Relaxed structures from a DFT study of an adlayer of atomic I on W(110)

They can include metastable forms and reference structures, such as a clean host or a free molecule. Learned potentials proposed many of the starting structures, and made any amorphous part.

A slab (IW64), relaxed in rev-vdW-DF2 with the first 32 atoms held:
65
Lattice="10.9878 0 0 -3.6626 10.3594 0 0 0 22.5" pbc="T T F"
W 0 0 6
W 2.747 0 6
W 5.494 0 6
W 8.241 0 6
W -0.916 2.59 6
W 1.831 2.59 6
W 4.578 2.59 6
W 7.325 2.59 6
W -1.831 5.18 6
W 0.916 5.18 6
W 3.663 5.18 6
W 6.41 5.18 6
W -2.747 7.769 6
W 0 7.769 6
W 2.747 7.769 6
W 5.494 7.769 6
W 0.916 1.295 8.243
W 3.663 1.295 8.243
W 6.41 1.295 8.243
W 9.156 1.295 8.243
W 0 3.885 8.243
W 2.747 3.885 8.243
W 5.494 3.885 8.243
W 8.241 3.885 8.243
W -0.916 6.475 8.243
W 1.831 6.475 8.243
W 4.578 6.475 8.243
W 7.325 6.475 8.243
W -1.831 9.064 8.243
W 0.916 9.064 8.243
W 3.663 9.064 8.243
W 6.41 9.064 8.243
W 5.489 0.002 10.492
W 8.238 0.002 10.489
W 10.985 0.001 10.491
W -0.915 2.592 10.481
W 1.837 2.587 10.498
W 4.576 2.591 10.497
W 7.322 2.594 10.492
W -1.828 5.179 10.487
W 0.921 5.176 10.489
W 3.667 5.175 10.498
W 6.422 5.187 10.474
W -2.746 7.769 10.492
W 0.002 7.767 10.487
W 2.745 7.769 10.481
W 5.492 7.771 10.491
W -0.918 10.345 10.474
W 0.902 1.29 12.645
W 4.579 6.489 12.645
W 3.668 1.262 12.675
W 6.451 1.266 12.661
W 9.159 1.299 12.661
W -0.004 3.878 12.66
W 2.691 3.925 12.691
W 5.527 3.892 12.675
W 8.242 3.88 12.655
W -0.913 6.473 12.655
W 1.837 6.481 12.66
W 7.327 6.473 12.651
W -1.829 9.064 12.651
W 0.921 9.065 12.655
W 3.66 9.061 12.661
W 6.414 9.062 12.662
I 4.068 2.95 14.967

A slab (I2W64), relaxed in rev-vdW-DF2 with the first 32 atoms held:
66
Lattice="10.9878 0 0 -3.6626 10.3594 0 0 0 22.5" pbc="T T F"
W 0 0 6
W 2.747 0 6
W 5.494 0 6
W 8.241 0 6
W -0.916 2.59 6
W 1.831 2.59 6
W 4.578 2.59 6
W 7.325 2.59 6
W -1.831 5.18 6
W 0.916 5.18 6
W 3.663 5.18 6
W 6.41 5.18 6
W -2.747 7.769 6
W 0 7.769 6
W 2.747 7.769 6
W 5.494 7.769 6
W 0.916 1.295 8.243
W 3.663 1.295 8.243
W 6.41 1.295 8.243
W 9.156 1.295 8.243
W 0 3.885 8.243
W 2.747 3.885 8.243
W 5.494 3.885 8.243
W 8.241 3.885 8.243
W -0.916 6.475 8.243
W 1.831 6.475 8.243
W 4.578 6.475 8.243
W 7.325 6.475 8.243
W -1.831 9.064 8.243
W 0.916 9.064 8.243
W 3.663 9.064 8.243
W 6.41 9.064 8.243
W 5.484 0.005 10.492
W 10.979 0.004 10.498
W -0.913 2.591 10.489
W 1.831 2.59 10.505
W 4.575 2.589 10.49
W 7.325 2.59 10.496
W -1.821 5.175 10.492
W 0.926 5.189 10.475
W 3.672 5.176 10.497
W 6.427 5.184 10.476
W -2.745 7.769 10.484
W 0 7.77 10.487
W 2.745 7.77 10.484
W 5.494 7.769 10.493
W -0.926 10.35 10.475
W 4.562 10.355 10.475
W 4.576 6.493 12.648
W 6.413 9.046 12.648
W 0.956 1.244 12.674
W 3.666 1.269 12.683
W 6.45 1.271 12.659
W 9.126 1.29 12.68
W -0.002 3.912 12.681
W 2.707 3.936 12.674
W 5.525 3.889 12.681
W 8.201 3.909 12.66
W -0.915 6.472 12.654
W 1.836 6.483 12.654
W 7.331 6.477 12.656
W -1.835 9.056 12.654
W 0.916 9.068 12.654
W 3.658 9.062 12.656
I -0.405 2.225 14.968
I 4.064 2.957 14.969

A slab (I2W64), relaxed in rev-vdW-DF2 with the first 32 atoms held:
66
Lattice="10.9878 0 0 -3.6626 10.3594 0 0 0 22.5" pbc="T T F"
W 0 0 6
W 2.747 0 6
W 5.494 0 6
W 8.241 0 6
W -0.916 2.59 6
W 1.831 2.59 6
W 4.578 2.59 6
W 7.325 2.59 6
W -1.831 5.18 6
W 0.916 5.18 6
W 3.663 5.18 6
W 6.41 5.18 6
W -2.747 7.769 6
W 0 7.769 6
W 2.747 7.769 6
W 5.494 7.769 6
W 0.916 1.295 8.243
W 3.663 1.295 8.243
W 6.41 1.295 8.243
W 9.156 1.295 8.243
W 0 3.885 8.243
W 2.747 3.885 8.243
W 5.494 3.885 8.243
W 8.241 3.885 8.243
W -0.916 6.475 8.243
W 1.831 6.475 8.243
W 4.578 6.475 8.243
W 7.325 6.475 8.243
W -1.831 9.064 8.243
W 0.916 9.064 8.243
W 3.663 9.064 8.243
W 6.41 9.064 8.243
W 5.492 0.017 10.477
W 8.239 0.001 10.492
W -0.914 2.59 10.483
W 1.839 2.588 10.491
W 4.575 2.594 10.495
W 7.321 2.595 10.496
W 0.916 5.181 10.499
W 3.662 5.179 10.499
W 6.419 5.187 10.473
W 9.147 5.172 10.473
W -2.743 7.765 10.496
W 0.003 7.765 10.495
W 2.739 7.771 10.491
W 5.492 7.769 10.483
W -0.914 10.343 10.477
W -3.661 10.358 10.492
W 0.905 1.294 12.649
W -0.002 3.862 12.648
W 4.581 6.497 12.648
W 3.674 9.066 12.649
W 3.667 1.262 12.673
W 6.448 1.267 12.656
W 9.155 1.302 12.663
W 2.688 3.918 12.696
W 5.526 3.894 12.674
W 8.24 3.883 12.651
W 1.889 6.442 12.696
W -0.948 6.465 12.675
W 7.326 6.476 12.651
W -1.87 9.093 12.655
W 0.912 9.097 12.673
W 6.411 9.058 12.664
I 4.076 2.94 14.967
I 0.502 7.418 14.967

A slab (I2W64), relaxed in rev-vdW-DF2 with the first 32 atoms held:
66
Lattice="10.9878 0 0 -3.6626 10.3594 0 0 0 22.5" pbc="T T F"
W 0 0 6
W 2.747 0 6
W 5.494 0 6
W 8.241 0 6
W -0.916 2.59 6
W 1.831 2.59 6
W 4.578 2.59 6
W 7.325 2.59 6
W -1.831 5.18 6
W 0.916 5.18 6
W 3.663 5.18 6
W 6.41 5.18 6
W -2.747 7.769 6
W 0 7.769 6
W 2.747 7.769 6
W 5.494 7.769 6
W 0.916 1.295 8.243
W 3.663 1.295 8.243
W 6.41 1.295 8.243
W 9.156 1.295 8.243
W 0 3.885 8.243
W 2.747 3.885 8.243
W 5.494 3.885 8.243
W 8.241 3.885 8.243
W -0.916 6.475 8.243
W 1.831 6.475 8.243
W 4.578 6.475 8.243
W 7.325 6.475 8.243
W -1.831 9.064 8.243
W 0.916 9.064 8.243
W 3.663 9.064 8.243
W 6.41 9.064 8.243
W 0 0 10.505
W 2.752 0.012 10.475
W 5.494 0 10.486
W -0.915 2.587 10.49
W 1.825 2.597 10.497
W 4.579 2.588 10.484
W 7.332 2.582 10.491
W -1.831 5.18 10.495
W 0.914 5.197 10.475
W 3.662 5.18 10.492
W 6.41 5.163 10.475
W -2.748 7.772 10.491
W -0.008 7.777 10.492
W 2.746 7.771 10.484
W 5.5 7.763 10.497
W 4.572 10.347 10.475
W 2.766 3.888 12.648
W 4.559 6.472 12.647
W 0.977 1.274 12.672
W 3.669 1.302 12.654
W 6.412 1.297 12.653
W 9.131 1.291 12.683
W -0.006 3.913 12.681
W 5.494 3.881 12.656
W 8.205 3.915 12.658
W -0.88 6.444 12.657
W 7.33 6.446 12.682
W 1.831 6.48 12.656
W -1.806 9.07 12.684
W 0.912 9.063 12.652
W 3.655 9.058 12.654
W 6.347 9.086 12.673
I -0.394 2.222 14.971
I 7.718 8.138 14.973

A slab (I2W64), relaxed in rev-vdW-DF2 with the first 32 atoms held:
66
Lattice="10.9878 0 0 -3.6626 10.3594 0 0 0 22.5" pbc="T T F"
W 0 0 6
W 2.747 0 6
W 5.494 0 6
W 8.241 0 6
W -0.916 2.59 6
W 1.831 2.59 6
W 4.578 2.59 6
W 7.325 2.59 6
W -1.831 5.18 6
W 0.916 5.18 6
W 3.663 5.18 6
W 6.41 5.18 6
W -2.747 7.769 6
W 0 7.769 6
W 2.747 7.769 6
W 5.494 7.769 6
W 0.916 1.295 8.243
W 3.663 1.295 8.243
W 6.41 1.295 8.243
W 9.156 1.295 8.243
W 0 3.885 8.243
W 2.747 3.885 8.243
W 5.494 3.885 8.243
W 8.241 3.885 8.243
W -0.916 6.475 8.243
W 1.831 6.475 8.243
W 4.578 6.475 8.243
W 7.325 6.475 8.243
W -1.831 9.064 8.243
W 0.916 9.064 8.243
W 3.663 9.064 8.243
W 6.41 9.064 8.243
W -0.908 2.586 10.493
W 1.837 2.602 10.474
W 4.586 2.586 10.493
W 7.332 2.602 10.475
W -1.831 5.181 10.484
W 0.916 5.181 10.49
W 3.663 5.181 10.484
W 6.41 5.181 10.49
W -0.019 7.766 10.476
W 2.739 7.775 10.497
W 5.475 7.767 10.477
W 8.233 7.776 10.497
W -3.661 10.356 10.49
W -0.919 10.358 10.501
W 1.833 10.356 10.49
W 4.575 10.358 10.5
W 3.638 1.333 12.644
W 9.132 1.332 12.645
W 1.828 6.46 12.644
W 7.322 6.459 12.644
W 0.91 1.323 12.682
W 6.406 1.323 12.683
W -0.008 3.884 12.658
W 2.747 3.89 12.655
W 5.486 3.886 12.658
W 8.24 3.89 12.655
W -0.923 6.468 12.653
W 4.571 6.468 12.653
W -1.775 9.027 12.692
W 3.719 9.028 12.692
W 0.885 9.066 12.679
W 6.378 9.067 12.678
I -3.144 9.997 14.974
I 2.349 9.997 14.975

A slab (I3W64), relaxed in rev-vdW-DF2 with the first 32 atoms held:
67
Lattice="10.9878 0 0 -3.6626 10.3594 0 0 0 22.5" pbc="T T F"
W 0 0 6
W 2.747 0 6
W 5.494 0 6
W 8.241 0 6
W -0.916 2.59 6
W 1.831 2.59 6
W 4.578 2.59 6
W 7.325 2.59 6
W -1.831 5.18 6
W 0.916 5.18 6
W 3.663 5.18 6
W 6.41 5.18 6
W -2.747 7.769 6
W 0 7.769 6
W 2.747 7.769 6
W 5.494 7.769 6
W 0.916 1.295 8.243
W 3.663 1.295 8.243
W 6.41 1.295 8.243
W 9.156 1.295 8.243
W 0 3.885 8.243
W 2.747 3.885 8.243
W 5.494 3.885 8.243
W 8.241 3.885 8.243
W -0.916 6.475 8.243
W 1.831 6.475 8.243
W 4.578 6.475 8.243
W 7.325 6.475 8.243
W -1.831 9.064 8.243
W 0.916 9.064 8.243
W 3.663 9.064 8.243
W 6.41 9.064 8.243
W 10.984 0.005 10.497
W 1.825 2.591 10.497
W 4.572 2.578 10.478
W 7.322 2.592 10.494
W 10.06 2.599 10.462
W 0.918 5.18 10.487
W 3.663 5.176 10.503
W 6.408 5.181 10.485
W 9.153 5.182 10.494
W -2.738 7.779 10.478
W 0.008 7.766 10.49
W 2.746 7.77 10.462
W 5.498 7.771 10.503
W -0.912 10.357 10.477
W 1.838 10.354 10.49
W 4.579 10.358 10.487
W 0.934 1.282 12.638
W 3.658 1.284 12.655
W 6.376 1.324 12.657
W 9.144 1.314 12.668
W 2.776 3.84 12.679
W -0.022 3.89 12.668
W 5.498 3.865 12.686
W 8.275 3.861 12.656
W -0.954 6.496 12.657
W 1.818 6.489 12.671
W 4.534 6.506 12.655
W 7.345 6.478 12.686
W -1.823 9.072 12.655
W 0.917 9.064 12.652
W 3.645 9.072 12.671
W 6.462 9.052 12.68
I 1.433 4.811 14.989
I 5.884 5.551 14.974
I 5.096 9.996 14.989

A slab (I3W64), relaxed in rev-vdW-DF2 with the first 32 atoms held:
67
Lattice="10.9878 0 0 -3.6626 10.3594 0 0 0 22.5" pbc="T T F"
W 0 0 6
W 2.747 0 6
W 5.494 0 6
W 8.241 0 6
W -0.916 2.59 6
W 1.831 2.59 6
W 4.578 2.59 6
W 7.325 2.59 6
W -1.831 5.18 6
W 0.916 5.18 6
W 3.663 5.18 6
W 6.41 5.18 6
W -2.747 7.769 6
W 0 7.769 6
W 2.747 7.769 6
W 5.494 7.769 6
W 0.916 1.295 8.243
W 3.663 1.295 8.243
W 6.41 1.295 8.243
W 9.156 1.295 8.243
W 0 3.885 8.243
W 2.747 3.885 8.243
W 5.494 3.885 8.243
W 8.241 3.885 8.243
W -0.916 6.475 8.243
W 1.831 6.475 8.243
W 4.578 6.475 8.243
W 7.325 6.475 8.243
W -1.831 9.064 8.243
W 0.916 9.064 8.243
W 3.663 9.064 8.243
W 6.41 9.064 8.243
W -0.002 0.004 10.498
W 2.732 0.011 10.466
W 5.489 0.004 10.499
W -0.913 2.588 10.484
W 1.827 2.59 10.498
W 4.58 2.587 10.487
W 7.325 2.586 10.501
W -1.828 5.181 10.501
W 0.916 5.196 10.478
W 3.669 5.177 10.491
W 6.404 5.184 10.463
W -2.744 7.769 10.487
W -0.005 7.774 10.499
W 2.747 7.769 10.478
W 5.499 7.765 10.491
W 4.563 10.354 10.478
W 2.727 3.919 12.645
W 8.214 3.904 12.631
W 0.928 9.056 12.636
W 6.37 9.073 12.644
W 0.969 1.258 12.691
W 3.64 1.309 12.666
W 6.458 1.263 12.7
W 9.131 1.297 12.683
W -0.011 3.908 12.683
W 5.479 3.903 12.67
W -0.871 6.441 12.7
W 1.835 6.485 12.654
W 4.572 6.478 12.656
W 7.304 6.483 12.67
W -1.851 9.081 12.666
W 3.655 9.058 12.654
I -0.398 2.224 14.982
I 5.099 2.226 14.995
I -2.231 7.4 14.995

A slab (I3W64), relaxed in rev-vdW-DF2 with the first 32 atoms held:
67
Lattice="10.9878 0 0 -3.6626 10.3594 0 0 0 22.5" pbc="T T F"
W 0 0 6
W 2.747 0 6
W 5.494 0 6
W 8.241 0 6
W -0.916 2.59 6
W 1.831 2.59 6
W 4.578 2.59 6
W 7.325 2.59 6
W -1.831 5.18 6
W 0.916 5.18 6
W 3.663 5.18 6
W 6.41 5.18 6
W -2.747 7.769 6
W 0 7.769 6
W 2.747 7.769 6
W 5.494 7.769 6
W 0.916 1.295 8.243
W 3.663 1.295 8.243
W 6.41 1.295 8.243
W 9.156 1.295 8.243
W 0 3.885 8.243
W 2.747 3.885 8.243
W 5.494 3.885 8.243
W 8.241 3.885 8.243
W -0.916 6.475 8.243
W 1.831 6.475 8.243
W 4.578 6.475 8.243
W 7.325 6.475 8.243
W -1.831 9.064 8.243
W 0.916 9.064 8.243
W 3.663 9.064 8.243
W 6.41 9.064 8.243
W 5.491 0.002 10.493
W 8.229 0.009 10.464
W 10.982 0.001 10.497
W -0.914 2.59 10.488
W 1.832 2.586 10.502
W 4.577 2.591 10.485
W 7.322 2.592 10.493
W -1.823 5.176 10.49
W 0.915 5.18 10.464
W 3.666 5.181 10.502
W 6.419 5.189 10.478
W -2.743 7.767 10.477
W 0.007 7.763 10.49
W 2.747 7.768 10.488
W 5.491 7.775 10.497
W -0.922 10.348 10.477
W 6.429 9.051 12.638
W 0.945 1.25 12.68
W 3.666 1.274 12.686
W 6.444 1.27 12.655
W 9.135 1.302 12.671
W -0.015 3.898 12.673
W 2.703 3.916 12.653
W 5.513 3.888 12.686
W 8.203 3.905 12.654
W -0.914 6.474 12.652
W 1.814 6.484 12.673
W 4.631 6.461 12.679
W 7.333 6.482 12.655
W -1.834 9.055 12.655
W 0.884 9.094 12.655
W 3.649 9.083 12.67
I -0.386 2.216 14.994
I 4.051 2.963 14.974
I 3.276 7.397 14.992

A slab (I3W64), relaxed in rev-vdW-DF2 with the first 32 atoms held:
67
Lattice="10.9878 0 0 -3.6626 10.3594 0 0 0 22.5" pbc="T T F"
W 0 0 6
W 2.747 0 6
W 5.494 0 6
W 8.241 0 6
W -0.916 2.59 6
W 1.831 2.59 6
W 4.578 2.59 6
W 7.325 2.59 6
W -1.831 5.18 6
W 0.916 5.18 6
W 3.663 5.18 6
W 6.41 5.18 6
W -2.747 7.769 6
W 0 7.769 6
W 2.747 7.769 6
W 5.494 7.769 6
W 0.916 1.295 8.243
W 3.663 1.295 8.243
W 6.41 1.295 8.243
W 9.156 1.295 8.243
W 0 3.885 8.243
W 2.747 3.885 8.243
W 5.494 3.885 8.243
W 8.241 3.885 8.243
W -0.916 6.475 8.243
W 1.831 6.475 8.243
W 4.578 6.475 8.243
W 7.325 6.475 8.243
W -1.831 9.064 8.243
W 0.916 9.064 8.243
W 3.663 9.064 8.243
W 6.41 9.064 8.243
W 2.74 0.005 10.464
W 5.488 0.005 10.496
W 10.985 0 10.502
W 1.829 2.593 10.498
W 4.581 2.587 10.488
W 7.325 2.586 10.499
W 10.072 2.586 10.484
W -1.829 5.178 10.496
W 0.918 5.194 10.478
W 3.668 5.177 10.494
W 6.413 5.178 10.463
W -2.748 7.773 10.489
W -0.006 7.775 10.494
W 2.747 7.773 10.477
W 5.498 7.765 10.495
W 4.567 10.351 10.477
W 8.222 3.921 12.642
W 4.557 6.472 12.646
W 0.913 9.048 12.643
W 0.975 1.275 12.671
W 3.639 1.307 12.668
W 6.464 1.26 12.693
W 9.132 1.296 12.684
W -0.006 3.905 12.687
W 2.729 3.917 12.65
W 5.484 3.905 12.671
W -0.888 6.448 12.664
W 1.832 6.482 12.658
W 7.336 6.457 12.669
W -1.811 9.057 12.671
W 3.653 9.055 12.651
W 6.352 9.082 12.675
I -0.392 2.216 14.978
I 5.102 2.219 14.99
I 7.714 8.144 14.988

A slab (I4W64), relaxed in rev-vdW-DF2 with the first 32 atoms held:
68
Lattice="10.9878 0 0 -3.6626 10.3594 0 0 0 22.5" pbc="T T F"
W 0 0 6
W 2.747 0 6
W 5.494 0 6
W 8.241 0 6
W -0.916 2.59 6
W 1.831 2.59 6
W 4.578 2.59 6
W 7.325 2.59 6
W -1.831 5.18 6
W 0.916 5.18 6
W 3.663 5.18 6
W 6.41 5.18 6
W -2.747 7.769 6
W 0 7.769 6
W 2.747 7.769 6
W 5.494 7.769 6
W 0.916 1.295 8.243
W 3.663 1.295 8.243
W 6.41 1.295 8.243
W 9.156 1.295 8.243
W 0 3.885 8.243
W 2.747 3.885 8.243
W 5.494 3.885 8.243
W 8.241 3.885 8.243
W -0.916 6.475 8.243
W 1.831 6.475 8.243
W 4.578 6.475 8.243
W 7.325 6.475 8.243
W -1.831 9.064 8.243
W 0.916 9.064 8.243
W 3.663 9.064 8.243
W 6.41 9.064 8.243
W 0 0 10.494
W 2.743 0.003 10.466
W 5.494 0 10.498
W -0.915 2.59 10.481
W 1.831 2.59 10.493
W 4.578 2.59 10.481
W 7.325 2.59 10.498
W -1.831 5.18 10.498
W 0.92 5.177 10.467
W 3.663 5.18 10.493
W 6.405 5.183 10.466
W -2.747 7.77 10.481
W 0 7.769 10.498
W 2.747 7.769 10.481
W 5.494 7.77 10.493
W 4.582 10.356 10.467
W 0.949 1.272 12.653
W 3.65 1.305 12.676
W 6.443 1.272 12.658
W 9.17 1.286 12.676
W 0.013 3.875 12.676
W 2.714 3.908 12.654
W 5.481 3.894 12.676
W 8.208 3.908 12.657
W -0.883 6.452 12.658
W 1.845 6.466 12.676
W 4.612 6.451 12.653
W 7.312 6.484 12.676
W -1.844 9.074 12.676
W 0.883 9.088 12.657
W 3.676 9.055 12.676
W 6.376 9.088 12.654
I 5.112 2.213 14.995
I 9.537 2.969 14.997
I -2.215 7.391 14.997
I 2.212 8.148 14.995

A slab (I4W64), relaxed in rev-vdW-DF2 with the first 32 atoms held:
68
Lattice="10.9878 0 0 -3.6626 10.3594 0 0 0 22.5" pbc="T T F"
W 0 0 6
W 2.747 0 6
W 5.494 0 6
W 8.241 0 6
W -0.916 2.59 6
W 1.831 2.59 6
W 4.578 2.59 6
W 7.325 2.59 6
W -1.831 5.18 6
W 0.916 5.18 6
W 3.663 5.18 6
W 6.41 5.18 6
W -2.747 7.769 6
W 0 7.769 6
W 2.747 7.769 6
W 5.494 7.769 6
W 0.916 1.295 8.243
W 3.663 1.295 8.243
W 6.41 1.295 8.243
W 9.156 1.295 8.243
W 0 3.885 8.243
W 2.747 3.885 8.243
W 5.494 3.885 8.243
W 8.241 3.885 8.243
W -0.916 6.475 8.243
W 1.831 6.475 8.243
W 4.578 6.475 8.243
W 7.325 6.475 8.243
W -1.831 9.064 8.243
W 0.916 9.064 8.243
W 3.663 9.064 8.243
W 6.41 9.064 8.243
W 2.759 0.008 10.485
W 8.252 0.007 10.485
W 1.833 2.586 10.487
W 4.574 2.588 10.494
W 7.327 2.586 10.487
W 10.068 2.588 10.495
W -1.832 5.195 10.479
W 0.918 5.164 10.478
W 3.661 5.195 10.479
W 6.411 5.164 10.479
W -2.748 7.772 10.487
W 0.005 7.771 10.495
W 2.746 7.773 10.487
W 5.499 7.771 10.494
W 1.82 10.352 10.485
W 7.314 10.351 10.486
W -0.023 3.913 12.644
W 5.472 3.914 12.645
W -0.893 6.446 12.644
W 4.601 6.446 12.645
W 0.89 1.319 12.657
W 3.721 1.269 12.693
W 6.383 1.32 12.656
W 9.216 1.269 12.693
W 2.749 3.911 12.682
W 8.243 3.91 12.682
W 1.83 6.448 12.682
W 7.323 6.448 12.682
W -1.805 9.039 12.657
W 3.689 9.039 12.657
W 0.856 9.091 12.693
W 6.351 9.09 12.693
I 2.343 2.234 14.977
I 7.836 2.235 14.977
I 2.236 8.125 14.978
I 7.73 8.125 14.977

A slab (I4W64), relaxed in rev-vdW-DF2 with the first 32 atoms held:
68
Lattice="10.9878 0 0 -3.6626 10.3594 0 0 0 22.5" pbc="T T F"
W 0 0 6
W 2.747 0 6
W 5.494 0 6
W 8.241 0 6
W -0.916 2.59 6
W 1.831 2.59 6
W 4.578 2.59 6
W 7.325 2.59 6
W -1.831 5.18 6
W 0.916 5.18 6
W 3.663 5.18 6
W 6.41 5.18 6
W -2.747 7.769 6
W 0 7.769 6
W 2.747 7.769 6
W 5.494 7.769 6
W 0.916 1.295 8.243
W 3.663 1.295 8.243
W 6.41 1.295 8.243
W 9.156 1.295 8.243
W 0 3.885 8.243
W 2.747 3.885 8.243
W 5.494 3.885 8.243
W 8.241 3.885 8.243
W -0.916 6.475 8.243
W 1.831 6.475 8.243
W 4.578 6.475 8.243
W 7.325 6.475 8.243
W -1.831 9.064 8.243
W 0.916 9.064 8.243
W 3.663 9.064 8.243
W 6.41 9.064 8.243
W 0 0 10.493
W 2.743 0.003 10.467
W 5.494 0 10.498
W -0.915 2.589 10.481
W 1.831 2.59 10.493
W 4.578 2.59 10.481
W 7.325 2.59 10.498
W -1.831 5.179 10.498
W 0.92 5.177 10.466
W 3.663 5.18 10.493
W 6.405 5.183 10.467
W -2.747 7.77 10.481
W 0 7.769 10.498
W 2.748 7.769 10.481
W 5.494 7.769 10.493
W 4.582 10.356 10.466
W 0.95 1.271 12.653
W 3.651 1.305 12.676
W 6.442 1.271 12.658
W 9.17 1.285 12.676
W 0.014 3.876 12.676
W 2.714 3.908 12.653
W 5.481 3.893 12.676
W 8.208 3.908 12.657
W -0.882 6.451 12.658
W 1.845 6.465 12.676
W 4.612 6.451 12.653
W 7.313 6.484 12.676
W -1.844 9.073 12.676
W 0.883 9.087 12.657
W 3.676 9.055 12.676
W 6.377 9.088 12.653
I 5.115 2.21 14.997
I 9.538 2.967 14.996
I -2.21 7.39 14.997
I 2.213 8.147 14.996

A slab (I4W64), relaxed in rev-vdW-DF2 with the first 32 atoms held:
68
Lattice="10.9878 0 0 -3.6626 10.3594 0 0 0 22.5" pbc="T T F"
W 0 0 6
W 2.747 0 6
W 5.494 0 6
W 8.241 0 6
W -0.916 2.59 6
W 1.831 2.59 6
W 4.578 2.59 6
W 7.325 2.59 6
W -1.831 5.18 6
W 0.916 5.18 6
W 3.663 5.18 6
W 6.41 5.18 6
W -2.747 7.769 6
W 0 7.769 6
W 2.747 7.769 6
W 5.494 7.769 6
W 0.916 1.295 8.243
W 3.663 1.295 8.243
W 6.41 1.295 8.243
W 9.156 1.295 8.243
W 0 3.885 8.243
W 2.747 3.885 8.243
W 5.494 3.885 8.243
W 8.241 3.885 8.243
W -0.916 6.475 8.243
W 1.831 6.475 8.243
W 4.578 6.475 8.243
W 7.325 6.475 8.243
W -1.831 9.064 8.243
W 0.916 9.064 8.243
W 3.663 9.064 8.243
W 6.41 9.064 8.243
W -0.002 0.002 10.488
W 5.493 0.006 10.493
W 8.243 0.012 10.485
W -0.916 2.588 10.498
W 1.842 2.598 10.481
W 4.581 2.589 10.486
W 7.313 2.582 10.484
W -1.831 5.176 10.486
W 0.901 5.176 10.483
W 3.664 5.181 10.495
W 6.414 5.192 10.479
W -2.746 7.769 10.491
W 0.007 7.781 10.477
W 2.75 7.769 10.487
W 5.488 7.758 10.484
W -0.932 10.357 10.478
W 2.714 3.903 12.645
W 0.878 9.076 12.646
W 6.448 1.246 12.69
W 0.936 1.307 12.683
W 3.632 1.289 12.677
W 9.105 1.322 12.677
W 0.043 3.863 12.674
W 5.489 3.912 12.671
W 8.237 3.892 12.66
W 4.622 6.436 12.695
W -0.92 6.505 12.678
W 1.828 6.478 12.666
W 7.296 6.512 12.658
W -1.804 9.034 12.657
W 6.431 9.047 12.661
W 3.625 9.082 12.663
I 10.481 0.361 14.974
I 5.066 2.24 14.971
I -1.339 4.833 14.979
I 3.255 7.407 14.991

A slab (I5W64), relaxed in rev-vdW-DF2 with the first 32 atoms held:
69
Lattice="10.9878 0 0 -3.6626 10.3594 0 0 0 22.5" pbc="T T F"
W 0 0 6
W 2.747 0 6
W 5.494 0 6
W 8.241 0 6
W -0.916 2.59 6
W 1.831 2.59 6
W 4.578 2.59 6
W 7.325 2.59 6
W -1.831 5.18 6
W 0.916 5.18 6
W 3.663 5.18 6
W 6.41 5.18 6
W -2.747 7.769 6
W 0 7.769 6
W 2.747 7.769 6
W 5.494 7.769 6
W 0.916 1.295 8.243
W 3.663 1.295 8.243
W 6.41 1.295 8.243
W 9.156 1.295 8.243
W 0 3.885 8.243
W 2.747 3.885 8.243
W 5.494 3.885 8.243
W 8.241 3.885 8.243
W -0.916 6.475 8.243
W 1.831 6.475 8.243
W 4.578 6.475 8.243
W 7.325 6.475 8.243
W -1.831 9.064 8.243
W 0.916 9.064 8.243
W 3.663 9.064 8.243
W 6.41 9.064 8.243
W 2.733 0 10.491
W 5.497 0.001 10.491
W 8.246 0.012 10.476
W -0.913 2.586 10.494
W 1.833 2.59 10.494
W 4.577 2.593 10.491
W 7.32 2.583 10.478
W -1.827 5.178 10.489
W 0.903 5.178 10.477
W 3.673 5.187 10.479
W 6.409 5.189 10.487
W -2.747 7.767 10.497
W 0.006 7.778 10.473
W 2.749 7.77 10.484
W 5.481 7.765 10.484
W -3.658 10.352 10.491
W 9.125 1.323 12.644
W 1.798 6.493 12.646
W 0.888 9.081 12.648
W 0.925 1.307 12.736
W 3.7 1.283 12.672
W 6.458 1.256 12.694
W -0.022 3.889 12.675
W 2.735 3.888 12.653
W 5.446 3.885 12.672
W 8.261 3.864 12.66
W 4.611 6.426 12.687
W -0.894 6.486 12.682
W 7.267 6.498 12.663
W -1.778 9.044 12.672
W 3.663 9.09 12.674
W 6.396 9.07 12.666
I 5.191 2.191 15.02
I 8.612 5.56 14.975
I 3.222 7.424 14.97
I -3.174 9.792 15.011
I 1.303 3.245 15.061

A slab (I5W64), relaxed in rev-vdW-DF2 with the first 32 atoms held:
69
Lattice="10.9878 0 0 -3.6626 10.3594 0 0 0 22.5" pbc="T T F"
W 0 0 6
W 2.747 0 6
W 5.494 0 6
W 8.241 0 6
W -0.916 2.59 6
W 1.831 2.59 6
W 4.578 2.59 6
W 7.325 2.59 6
W -1.831 5.18 6
W 0.916 5.18 6
W 3.663 5.18 6
W 6.41 5.18 6
W -2.747 7.769 6
W 0 7.769 6
W 2.747 7.769 6
W 5.494 7.769 6
W 0.916 1.295 8.243
W 3.663 1.295 8.243
W 6.41 1.295 8.243
W 9.156 1.295 8.243
W 0 3.885 8.243
W 2.747 3.885 8.243
W 5.494 3.885 8.243
W 8.241 3.885 8.243
W -0.916 6.475 8.243
W 1.831 6.475 8.243
W 4.578 6.475 8.243
W 7.325 6.475 8.243
W -1.831 9.064 8.243
W 0.916 9.064 8.243
W 3.663 9.064 8.243
W 6.41 9.064 8.243
W 5.499 0.01 10.475
W 8.236 0.002 10.486
W -0.911 2.597 10.477
W 1.834 2.587 10.492
W 4.575 2.589 10.495
W 7.323 2.595 10.492
W 0.913 5.182 10.496
W 3.672 5.184 10.491
W 6.404 5.186 10.494
W 9.145 5.174 10.479
W -2.735 7.772 10.479
W 0.002 7.765 10.484
W 2.74 7.762 10.476
W 5.495 7.769 10.497
W -0.926 10.353 10.475
W 7.321 10.351 10.485
W 8.269 3.859 12.645
W 0.92 9.067 12.642
W 0.952 1.292 12.672
W 3.67 1.271 12.675
W 6.433 1.293 12.671
W 9.131 1.316 12.662
W -0.052 3.908 12.681
W 2.705 3.897 12.669
W 5.475 3.874 12.726
W -0.941 6.47 12.682
W 1.866 6.451 12.68
W 4.522 6.5 12.672
W 7.358 6.48 12.684
W 6.464 9.047 12.667
W -1.851 9.104 12.65
W 3.663 9.068 12.662
I 1.229 2.981 15.013
I 5.917 5.753 15.005
I 0.477 7.449 14.977
I 5.123 9.983 14.988
I 5.112 1.924 15.064
